Relaxed structures: P42/mnm MgF2(110) on Pnma YCuS2(100)

4 cells of MgF2(110) on 3 of YCuS2(100), with [1-10] along [001]; the film is strained by −2.6% and −4.0% in the plane and +1.2% along its normal. The learned potential PET-MAD placed the film on the substrate, for up to three pairs of terminations. DFT then relaxed up to 6 Å on each side of the interface, with the rest of the substrate held and the rest of the film rigid, and the same atoms of each slab alone.

The strained slab of P42/mnm MgF2(110) alone (96 F and 48 Mg atoms), relaxed in r2SCAN+rVV10:
144
Lattice="0 6.2292 0 -11.7902 0 0 0 0 33.6" pbc="T T F"
F -10.312 5.245 7.222
F -7.365 5.246 7.222
F -4.418 5.244 7.222
F -1.47 5.245 7.221
F -11.786 3.054 8.192
F -8.838 3.054 8.192
F -5.891 3.054 8.192
F -2.943 3.054 8.192
Mg -11.786 5.01 8.368
Mg -8.838 5.009 8.368
Mg -5.891 5.009 8.369
Mg -2.943 5.01 8.368
F -11.786 0.688 8.737
F -8.839 0.687 8.738
F -5.89 0.687 8.737
F -2.943 0.688 8.736
Mg -10.312 1.904 8.674
Mg -7.365 1.902 8.674
Mg -4.417 1.904 8.675
Mg -1.469 1.903 8.674
F -10.312 4.831 9.797
F -7.365 4.828 9.798
F -4.417 4.829 9.797
F -1.47 4.831 9.797
F -10.313 2.043 10.581
F -7.365 2.044 10.581
F -4.417 2.045 10.582
F -1.47 2.044 10.581
F -11.786 0.056 11.746
F -8.839 0.056 11.746
F -5.891 0.056 11.747
F -2.943 0.056 11.746
Mg -10.312 5.03 11.786
Mg -7.365 5.03 11.786
Mg -4.417 5.03 11.786
Mg -1.47 5.03 11.786
Mg -11.787 1.94 11.893
Mg -8.839 1.94 11.892
Mg -5.891 1.94 11.892
Mg -2.944 1.94 11.893
F -11.786 3.817 11.928
F -8.838 3.817 11.927
F -5.891 3.817 11.927
F -2.943 3.817 11.927
F -10.313 1.913 13.165
F -7.365 1.913 13.165
F -4.418 1.913 13.165
F -1.47 1.913 13.165
F -10.313 5.031 13.835
F -7.365 5.031 13.835
F -4.418 5.031 13.835
F -1.47 5.031 13.835
F -11.787 0.683 15.14
F -8.839 0.683 15.14
F -5.891 0.683 15.14
F -2.944 0.683 15.14
Mg -10.312 1.915 15.141
Mg -7.365 1.915 15.141
Mg -4.417 1.915 15.141
Mg -1.47 1.915 15.141
F -11.786 3.147 15.141
F -8.838 3.147 15.141
F -5.891 3.147 15.141
F -2.943 3.147 15.141
Mg -11.787 5.029 15.141
Mg -8.839 5.029 15.141
Mg -5.891 5.029 15.141
Mg -2.944 5.029 15.141
F -10.313 5.027 16.447
F -7.365 5.027 16.447
F -4.418 5.027 16.447
F -1.47 5.027 16.447
F -10.313 1.917 17.116
F -7.365 1.917 17.116
F -4.418 1.917 17.116
F -1.47 1.917 17.116
F -11.786 0.032 18.422
F -8.838 0.032 18.422
F -5.891 0.032 18.422
F -2.943 0.032 18.422
Mg -11.787 1.915 18.422
Mg -8.839 1.915 18.422
Mg -5.891 1.915 18.422
Mg -2.944 1.915 18.422
F -11.787 3.797 18.422
F -8.839 3.797 18.422
F -5.891 3.797 18.422
F -2.944 3.797 18.422
Mg -10.312 5.029 18.422
Mg -7.365 5.029 18.422
Mg -4.417 5.029 18.422
Mg -1.47 5.029 18.422
F -10.313 1.913 19.728
F -7.365 1.913 19.728
F -4.418 1.913 19.728
F -1.47 1.913 19.728
F -10.313 5.031 20.397
F -7.365 5.031 20.397
F -4.418 5.031 20.397
F -1.47 5.031 20.397
F -11.787 0.681 21.721
F -8.84 0.681 21.721
F -5.892 0.681 21.721
F -2.945 0.681 21.721
F -11.787 3.154 21.73
F -8.839 3.154 21.73
F -5.892 3.154 21.73
F -2.944 3.154 21.73
Mg -11.787 5.032 21.663
Mg -8.839 5.032 21.663
Mg -5.891 5.032 21.663
Mg -2.944 5.032 21.663
Mg -10.313 1.916 21.77
Mg -7.366 1.916 21.77
Mg -4.418 1.916 21.77
Mg -1.47 1.916 21.77
F -10.313 5.039 22.983
F -7.365 5.039 22.983
F -4.418 5.039 22.983
F -1.47 5.039 22.983
F -10.313 1.905 23.758
F -7.365 1.905 23.758
F -4.418 1.905 23.758
F -1.47 1.905 23.758
Mg -10.311 5.031 24.88
Mg -7.364 5.031 24.88
Mg -4.416 5.031 24.88
Mg -1.469 5.031 24.88
F -11.786 3.838 25.11
F -8.838 3.838 25.11
F -5.891 3.838 25.11
F -2.943 3.838 25.11
F -11.785 6.219 25.148
F -8.838 6.219 25.148
F -5.89 6.219 25.148
F -2.942 6.219 25.148
Mg -11.786 1.915 25.195
Mg -8.838 1.915 25.195
Mg -5.891 1.915 25.195
Mg -2.943 1.915 25.195
F -10.312 1.938 26.373
F -7.364 1.938 26.373
F -4.417 1.938 26.373
F -1.469 1.938 26.373
